Relaxed structures: amorphous Ti59Hf21Sr13Ta7 oxide

A learned potential made each cell by melting and quenching, and DFT then relaxed it at 0 K.

A cell of the glass, with its volume free (Hf7O64Sr5Ta2Ti20), relaxed in r2SCAN+rVV10:
98
Lattice="10.7184 0 0 0 10.7184 0 0 0 10.7184" pbc="T T T"
Hf 9.54 4.665 0.025
Ti 7.93 7.952 0.234
O 4.966 10.468 0.155
O 8.243 3.219 0.272
O 1.561 1.202 0.543
O 8.317 6.207 0.516
O 5.062 5.653 0.59
Sr 4.145 8.007 0.561
Hf 0.344 10.116 0.575
O 9.804 8.452 0.757
O 1.66 8.558 0.758
O 9.378 0.536 0.949
O 4.501 2.735 1.022
Ti 0.489 7.192 1.069
Ta 3.842 4.544 1.363
O 7.03 1.135 1.563
O 10.624 5.235 1.625
O 6.681 8.011 1.578
O 2.442 6.069 1.663
Hf 4.972 1 1.843
O 1.996 3.558 2.37
Sr 6.865 5.501 2.533
Ti 8.643 0.968 2.636
Ta 1.452 1.624 2.57
O 10.233 2.222 2.6
O 4.806 9.699 2.629
O 0.703 10.529 2.563
O 3.182 1.003 2.72
Ti 1.284 5.232 2.909
O 4.56 4.678 3.034
O 0.349 7.23 3.004
Ti 6.237 8.889 3.203
O 7.939 9.881 3.215
O 8.052 2.831 3.362
O 5.499 1.681 3.889
O 8.423 6.535 4.22
O 10.687 4.665 4.33
O 5.67 7.487 4.279
Sr 1.744 9.279 4.447
O 1.146 1.79 4.486
O 9.163 0.844 4.563
Hf 9.986 2.757 4.607
O 1.954 6.014 4.551
Ti 10.043 6.879 4.58
Ti 6.913 2.805 4.745
O 6.434 4.442 4.946
O 6.139 9.878 5
O 10.034 8.694 5.177
O 3.269 0.345 5.252
Ti 5.026 0.644 5.336
Sr 4.265 5.4 5.272
Hf 8.383 9.817 5.294
O 2.564 3.691 5.812
O 8.46 3.111 6
Ti 1.273 4.954 5.998
O 6.718 1.317 6.099
Ti 5.581 8.198 6.117
O 3.686 8.594 6.198
Hf 2.128 1.734 6.297
O 0.222 3.066 6.442
O 10.336 6.175 6.387
O 7.512 8.288 6.463
O 0.936 0.017 6.613
O 4.319 1.845 6.811
Sr 7.692 5.649 6.785
O 5.484 6.699 6.949
O 2.62 6.229 6.981
O 8.809 10.411 7.244
Ti 7.725 2.109 7.437
Ti 2.891 8.042 7.743
O 1.044 8.163 7.739
Ti 10.606 9.777 7.704
O 6.684 3.542 7.781
O 5.807 9.68 7.838
O 1.1 4.837 8.046
O 4.239 4.335 8.061
Ti 5.024 2.752 8.24
O 1.563 2.163 8.282
Ti 10.575 3.306 8.306
Ti 10.531 6.664 8.271
Ti 7.513 9.043 8.33
O 9.346 7.976 8.37
O 9.405 4.869 8.634
O 9.114 2.03 8.672
Ti 2.859 5.319 8.681
O 3.34 9.572 8.829
O 6.419 1.386 8.953
Ti 4.707 10.69 9.135
O 3.309 6.957 9.263
O 0.189 10.398 9.307
O 3.85 1.694 9.357
O 6.978 7.652 9.404
O 7.912 9.929 9.921
Ti 2.1 2.429 9.992
O 0.293 3.272 10.114
O 0.277 6.391 10.073
O 2.718 4.159 10.255
Hf 7.957 1.316 10.419

A cell of the glass, with its volume free (Hf8O65Sr4Ta2Ti20), relaxed in r2SCAN+rVV10:
99
Lattice="10.825 0 0 0 10.825 0 0 0 10.825" pbc="T T T"
O 6.382 2.242 0.126
O 1.068 8.116 0.051
O 3.723 8.53 0.126
Hf 10.599 1.303 0.23
O 1.967 5.159 0.381
O 8.3 4.394 0.625
Ta 5.069 7.271 0.674
Ti 1.742 9.552 0.774
Ti 2.222 3.52 0.941
Hf 0.493 6.434 0.906
Ti 8.03 8.183 0.902
O 4.753 0.044 1.009
Ti 4.914 1.947 1.213
O 0.184 10.376 1.187
Ti 7.837 2.751 1.355
O 6.907 6.824 1.449
O 4.165 3.659 1.535
O 9.103 1.488 1.61
O 9.426 7.206 1.596
O 1.189 2.02 1.69
O 3.906 6.371 1.887
O 10.497 4.866 2.008
O 7.813 9.356 2.293
O 6.255 2.176 2.506
O 2.571 9.361 2.509
Hf 8.327 5.686 2.64
Ti 4.263 10.219 2.623
O 4.994 8.427 2.705
O 1.442 6.749 2.848
O 2.191 4.03 2.92
O 3.606 1.263 2.976
O 8.251 3.69 3.044
Ti 4.362 4.811 3.008
O 6.176 4.927 3.007
Sr 9.545 10.719 3.348
Ti 3.065 7.442 3.439
Ti 1.506 2.226 3.606
Ti 0.546 5.02 3.609
Hf 6.69 8.81 3.951
O 5.437 10.539 4.041
O 0.989 0.436 4.068
O 9.824 6.006 4.066
O 0.145 3.243 4.25
Ta 6.63 3.251 4.228
O 7.48 6.958 4.182
O 4.604 3.502 4.305
O 3.698 6.035 4.345
O 8.004 1.858 4.643
Ti 4.079 1.475 4.788
O 0.068 8.721 4.979
O 2.888 8.471 5.069
O 7.972 9.965 5.127
O 2.544 2.406 5.161
Ti 1.523 9.893 5.161
O 0.997 5.694 5.504
O 5.73 1.947 5.561
O 7.116 4.467 5.556
O 5.699 8.06 5.629
O 3.34 10.824 5.622
Ti 10.532 6.952 5.693
Ti 7.148 0.662 5.864
Sr 9.343 3.488 6.121
Sr 3.055 4.607 6.247
Hf 6.925 6.46 6.205
O 9.001 6.041 6.392
Hf 4.429 9.32 6.568
O 0.952 10.529 6.784
O 5.876 10.595 6.84
O 5.113 5.737 6.955
O 8.124 1.392 7.263
O 10.605 7.562 7.487
O 7.771 8.036 7.456
Sr 9.577 9.884 7.454
O 2.624 1.772 8.001
O 3.085 9.731 8.144
O 7.216 5.715 8.318
Ti 1.729 0.249 8.389
O 9.489 4.344 8.354
Hf 9.18 6.483 8.443
O 5.908 3.102 8.471
O 5.179 8.718 8.508
O 3.702 4.207 8.611
Ti 5.522 5.009 8.552
Ti 4.012 2.47 8.965
Ti 7.015 8.785 8.981
Hf 7.102 1.521 9.073
O 0.088 0.421 9.219
O 7.714 10.411 9.158
O 5.088 0.71 9.26
Ti 4.206 9.916 9.722
O 8.528 7.929 9.879
O 8.802 2.216 10.075
Ti 9.705 4.025 10.084
O 10.228 5.853 10.136
O 5.163 6.055 10.125
O 2.437 10.665 10.258
O 0.457 3.144 10.446
O 3.383 2.323 10.67
O 6.288 8.738 10.806

A cell of the glass, with its volume free (Hf7O66Sr5Ta2Ti21), relaxed in r2SCAN+rVV10:
101
Lattice="10.7666 0 0 0 10.7666 0 0 0 10.7666" pbc="T T T"
O 5.451 4.847 0.295
O 1.219 5.2 0.398
O 0.804 7.664 0.377
O 9.228 9.243 0.526
O 8.062 6.278 0.776
O 6.753 8.555 0.879
O 2.404 9.75 0.938
O 5.9 0.556 1.044
Sr 0.195 2.885 1.019
Ta 0.519 9.51 1.325
O 7.836 3.811 1.501
Hf 5.03 9.474 1.486
Ta 7.149 1.968 1.732
Ti 0.624 6.373 1.739
O 4.254 7.669 1.828
O 0.031 0.401 2.21
O 8.129 0.367 2.33
O 10.216 5.103 2.444
O 10.3 8.124 2.421
Hf 8.125 9.054 2.357
Sr 4.465 5.256 2.518
Hf 8.191 5.458 2.625
O 2.141 6.444 2.679
O 5.758 2.659 2.752
Ti 2.968 8.097 3.024
O 3.823 9.993 3.122
O 6.271 9.235 3.172
O 8.793 2.42 3.389
O 1.438 9.245 3.359
O 1.255 3.642 3.496
O 6.48 5.784 3.646
O 8.39 7.351 3.562
Ti 9.592 0.761 3.763
O 3.214 1.708 4.036
Ti 2.264 0.091 4.102
O 9.105 9.765 4.171
Ti 0.063 4.775 4.403
O 0.273 6.614 4.447
Ti 5.126 2.209 4.505
O 5.837 0.597 4.588
O 4.084 4 4.637
O 8.842 4.844 4.564
O 3.81 7.793 4.558
Ti 10.072 8.12 4.585
O 0.654 0.777 4.785
Hf 5.065 9.511 4.836
Ti 2.462 3.346 4.909
Ti 7.245 6.752 5.097
O 6.659 3.052 5.304
Ti 8.576 3.075 5.327
O 9.07 1.217 5.596
O 6.398 8.218 5.602
O 3.072 10.313 5.603
O 10.453 3.349 5.709
O 1.627 4.966 5.67
O 8.853 7.501 5.973
O 0.196 8.668 6.178
Sr 2.334 7.281 6.359
O 4.688 2.013 6.53
O 6.738 5.633 6.46
O 1.973 2.676 6.594
Hf 0.345 1.349 6.81
Sr 7.759 10.049 6.869
O 5.252 10.157 6.888
Ti 6.248 2.927 7.197
O 8.191 3.32 7.187
Ti 3.82 0.401 7.257
Ti 0.806 4.322 7.328
O 10.367 5.685 7.326
Ti 10.149 7.538 7.46
O 4.311 6.84 7.65
O 1.801 0.582 7.961
Ti 5.944 6.055 7.966
O 9.636 0.497 8.09
O 10.671 2.846 8.223
O 3.183 9.419 8.242
O 6.901 1.578 8.287
O 5.554 4.198 8.329
O 0.973 7.529 8.475
O 1.962 4.998 8.569
O 9.097 8.446 8.666
Ti 8.887 2.516 8.802
O 6.167 7.934 8.814
O 4.28 1.123 9.015
Ti 4.308 8.262 8.991
O 7.399 5.933 9.222
O 7.398 10.212 9.581
Sr 3.642 3.548 9.752
O 8.845 3.883 9.839
Ti 1.679 6.524 9.81
Ti 9.367 10.55 9.807
Hf 2.471 0.131 9.917
Ti 6.017 0.655 9.86
O 3.343 7.115 10.073
Hf 7.744 7.814 10.083
O 4.692 9.786 10.238
O 0.458 10.34 10.256
O 9.123 1.401 10.523
O 6.607 2.438 10.634
Ti 7.138 4.631 10.593
O 2.204 1.861 10.733

A cell of the glass, with its volume free (Hf7O68Sr4Ta4Ti20), relaxed in r2SCAN+rVV10:
103
Lattice="11.0072 0 0 0 11.0072 0 0 0 11.0072" pbc="T T T"
O 3.149 7.916 0.031
Ti 3.008 1.317 0.185
O 1.238 1.837 0.231
Sr 9.17 5.666 0.219
Sr 0.527 8.868 0.233
Ti 6.178 0.082 0.697
O 7.784 10.164 0.842
Ti 3.455 9.549 1.011
Hf 1.471 3.888 1.059
O 5.356 8.873 1.113
O 4.374 0.235 1.168
O 9.479 7.947 1.209
O 6.618 1.74 1.251
O 5.245 6.345 1.291
O 9.409 1.699 1.549
O 3.306 2.722 1.456
Hf 4.577 4.322 1.552
O 2.849 5.317 2.03
O 0.41 5.323 2.222
Ta 8.739 9.311 2.168
Ti 7.849 2.784 2.271
O 6.493 4.159 2.279
O 2.236 9.804 2.273
O 10.646 10.12 2.314
O 9.035 4.307 2.47
O 0.641 2.725 2.613
Ti 5.555 7.638 2.661
O 3.633 7.594 3.012
O 7.387 8.344 3.023
Ti 10.418 1.213 3.066
Ti 2.082 6.267 3.345
O 0.998 7.734 3.265
O 8.736 0.02 3.458
Ta 10.594 4.165 3.563
Ti 0.862 9.525 3.618
O 4.311 4.003 3.796
O 7.295 2.436 3.905
O 6.044 6.36 4.012
O 0.686 0.453 4.25
O 9.816 2.43 4.227
O 5.308 8.86 4.223
O 1.653 4.59 4.272
Hf 6.309 4.339 4.356
O 5.906 0.328 4.504
Ti 3.583 8.501 4.726
Ti 7.616 0.373 4.857
Ti 2.954 3.581 5.014
O 10.353 5.304 5.034
O 10.532 9.147 4.959
O 2.404 9.848 5.032
O 3.419 1.67 5.208
O 2.835 6.766 5.183
O 8.479 7.161 5.486
Hf 6.557 7.765 5.531
O 7.875 4.643 5.573
Ti 1.805 0.767 5.661
O 7.645 9.631 5.671
O 1.269 2.612 5.911
O 5.766 3.304 6.02
Hf 5.241 1.356 6.069
Ti 9.346 8.761 6.185
O 7.443 1.361 6.447
O 3.401 4.56 6.466
Ti 9.396 5.667 6.541
O 4.403 8.219 6.457
O 5.693 6.065 6.592
Ti 7.644 3.323 6.936
Ta 3.748 6.386 6.924
O 9.457 3.41 7.01
O 1.397 0.221 7.295
O 9.977 7.429 7.349
O 4.861 0.111 7.432
O 9.467 10.176 7.516
Hf 0.436 3.328 7.59
O 0.047 5.316 7.634
O 7.093 7.926 7.582
O 8.062 5.275 7.995
O 2.366 7.069 8.002
Ti 6.666 6.353 8.327
Sr 3.159 9.657 8.329
Sr 7 10.242 8.255
O 6.564 2.994 8.439
Ti 0.494 7.076 8.439
O 2.188 3.702 8.522
Ti 10.864 10.72 8.508
O 10.753 1.796 8.672
O 0.681 9.061 8.728
O 4.614 6.019 8.906
Ti 3.715 3.942 9.386
O 5.211 8.85 9.491
O 3.801 2.087 9.794
O 6.322 0.679 10.035
O 6.813 6.717 10.141
O 0.07 6.759 10.063
Ti 6.643 2.584 10.192
O 10.304 10.912 10.24
O 8.359 2.985 10.541
Ta 4.959 7.376 10.542
Hf 10.24 1.994 10.647
O 5.451 3.882 10.737
O 2.582 10.493 10.657
O 10.907 3.913 10.824
O 2.982 4.665 10.788

A cell of the glass, with its volume free (Hf7O66Sr5Ta2Ti21), relaxed in r2SCAN+rVV10:
101
Lattice="10.8823 0 0 0 10.8823 0 0 0 10.8823" pbc="T T T"
O 7.912 2.401 0.147
Ti 7.272 8.876 0.206
O 1.279 6.805 0.357
O 2.125 1.044 0.461
O 7.196 10.684 0.5
Sr 3.568 3.126 0.63
O 4.694 5.407 0.67
Ti 6.51 5.552 0.961
O 5.08 1.264 1.156
O 1.552 4.24 1.162
O 7.541 7.188 1.155
Ti 0.619 0.96 1.47
O 10.348 2.573 1.467
Sr 10.17 7.583 1.653
Sr 3.543 7.242 1.809
O 5.706 8.931 1.83
O 7.069 4.314 2.153
O 0.501 10.205 2.344
Hf 4.963 10.681 2.491
Sr 8.178 2.224 2.611
O 10.195 5.158 2.6
Ti 0.683 3.856 2.683
O 3.208 9.644 2.819
O 5.651 6.282 2.875
O 8.481 9.157 2.911
O 1.241 1.967 3.031
O 1.349 7.707 3.126
Hf 6.914 7.82 3.141
O 6.666 0.266 3.464
O 1.929 4.982 3.635
Ti 1.609 9.541 3.624
O 8.196 6.426 3.82
O 9.53 0.676 3.958
O 4.223 0.731 4.222
O 6.364 2.769 4.201
Hf 6.425 4.842 4.182
O 10.393 3.338 4.302
Ti 9.505 5.209 4.334
Ti 8.28 10.23 4.363
Ta 1.885 6.567 4.64
Ti 0.033 1.638 4.772
O 3.709 6.989 4.79
O 6.56 8.827 4.84
O 1.384 0.1 4.904
Ti 5.879 1.335 5.038
O 4.534 4.425 4.952
O 8.155 4.379 5.234
O 10.86 6.135 5.226
O 1.505 8.517 5.489
O 9.285 9.265 5.613
Ti 2.957 1.151 5.691
O 7.354 0.473 5.835
O 6.089 6.187 5.797
O 1.568 2.321 6.106
Ti 4.248 5.621 6.181
O 9.971 1.502 6.426
O 4.607 1.864 6.397
O 2.232 5.795 6.468
Ti 6.016 8.051 6.47
Ti 1.521 9.579 6.997
O 2.92 10.848 6.967
Ti 0.354 5.925 7.15
O 5.18 9.491 7.239
Ti 9.186 8.635 7.267
O 6.893 2.849 7.377
O 9.632 6.8 7.353
Hf 8.135 1.188 7.547
O 10.777 4.294 7.537
O 7.454 7.989 7.472
O 4.756 4.464 7.747
Hf 0.377 2.314 7.834
Sr 7.838 5.163 7.779
O 4.776 7.045 7.804
O 0.049 8.951 8.002
Ti 5.186 2.684 8.071
O 2.595 8.661 8.127
O 8.898 10.326 8.314
O 0.911 0.402 8.472
O 9.352 2.296 8.738
O 6.459 0.828 8.8
O 0.973 6.486 8.807
Ti 4.525 8.88 8.805
O 3.338 1.942 8.868
Ti 2.528 0.553 9.549
Hf 4.596 5.727 9.471
O 2.903 4.712 9.689
Ti 10.268 10.074 9.72
O 0.71 2.907 9.778
Ti 1.779 7.866 9.79
O 6.126 8.563 9.811
O 3.941 10.315 9.81
O 5.443 2.97 9.93
O 6.61 5.521 9.955
O 3.621 7.52 10.13
Hf 1.007 4.96 10.24
O 1.039 9.406 10.401
Ti 9.775 2.855 10.532
O 9.811 4.632 10.456
O 9.125 8.856 10.547
Ta 6.43 1.38 10.59
O 10.257 0.611 10.86

A cell of the glass, with its volume free (Hf8O65Sr4Ta2Ti20), relaxed in r2SCAN+rVV10:
99
Lattice="10.6589 0 0 0 10.6589 0 0 0 10.6589" pbc="T T T"
Ti 0.056 4.578 0.006
O 7.805 9.595 0.119
O 5.014 2.807 0.335
O 1.128 6.295 0.274
Ti 5.306 9.117 0.374
Ti 0.915 1.406 0.487
O 5.661 0.51 0.62
O 2.598 0.844 0.696
O 3.761 8.212 0.735
Ti 9.592 9.427 0.655
O 1.266 3.333 0.758
Ti 5.451 4.569 0.878
O 3.772 5.488 1.173
O 7.691 1.827 1.369
O 6.951 5.274 1.437
O 9.544 7.776 1.454
O 10.028 4.795 1.694
O 0.53 10.052 1.652
Ti 7.014 0.165 2.101
O 5.904 9.252 2.125
O 10.614 1.847 2.174
O 8.79 10.151 2.431
Sr 2.799 9.377 2.523
Hf 0.048 6.616 2.574
Sr 7.254 7.292 2.587
Ti 0.922 3.584 2.723
O 5.084 4.062 2.753
Sr 8.101 3.697 2.909
O 1.674 5.27 2.864
Ti 3.63 5.094 3.045
Ti 10.406 0.284 3.112
O 2.527 2.943 3.345
O 4.266 6.883 3.383
O 6.641 0.649 3.724
O 1.311 7.837 3.654
O 9.34 6.502 3.929
O 1.376 0.315 4.061
O 4.056 10.577 4.122
O 10.399 3.675 4.165
Hf 3.06 1.557 4.665
O 9.632 1.076 4.775
O 6.376 5.768 4.763
O 3.857 4.932 4.971
Ti 4.981 6.921 5.041
O 6.06 8.545 4.972
O 7.463 3.009 5.181
O 10.373 9.213 5.173
Ta 5.635 10.436 5.288
O 4.873 2.04 5.366
O 1.11 5.894 5.604
Ta 1.198 7.883 5.573
Hf 5.64 3.944 5.723
Ti 0.463 0.126 5.928
Ti 8.389 1.684 5.984
Hf 10.384 4.436 5.993
O 3.091 7.44 5.976
Sr 8.394 7.659 5.987
O 7.191 0.376 6.29
O 1.849 1.518 6.252
O 1.757 9.533 6.567
O 8.862 5.404 6.712
O 4.556 10.041 6.736
Hf 2.819 5.388 6.762
O 5.043 6.082 6.899
O 1.362 3.888 7.068
O 9.329 2.923 7.239
O 3.985 3.702 7.221
O 0.063 7.544 7.182
O 9.977 0.48 7.312
O 6.526 3.965 7.519
Ti 2.231 2.433 8.035
O 6.896 8.348 7.982
Hf 3.221 9.428 8.113
O 2.844 0.723 8.534
Hf 8.352 4.467 8.52
O 2.151 6.026 8.523
Ti 5.694 6.71 8.497
Ti 9.695 1.56 8.829
O 5.444 1.711 8.839
Ti 5.107 3.492 8.833
O 4.227 7.732 8.754
Ti 0.452 7.221 8.931
O 7.548 6.235 9.032
O 7.954 1.305 9.095
O 10.134 5.544 9.118
O 0.861 2.155 9.225
O 1.82 8.412 9.341
O 3.277 2.997 9.432
Ti 7.793 8.115 9.491
O 4.836 5.381 9.615
O 9.679 8.324 9.606
O 4.419 10.054 9.653
O 9.459 3.334 9.933
O 6.851 3.735 9.914
Ti 4.042 1.211 10.122
O 10.191 0.406 10.287
Hf 3.081 6.667 10.268
Ti 6.825 1.905 10.426
O 6.245 7.635 10.492
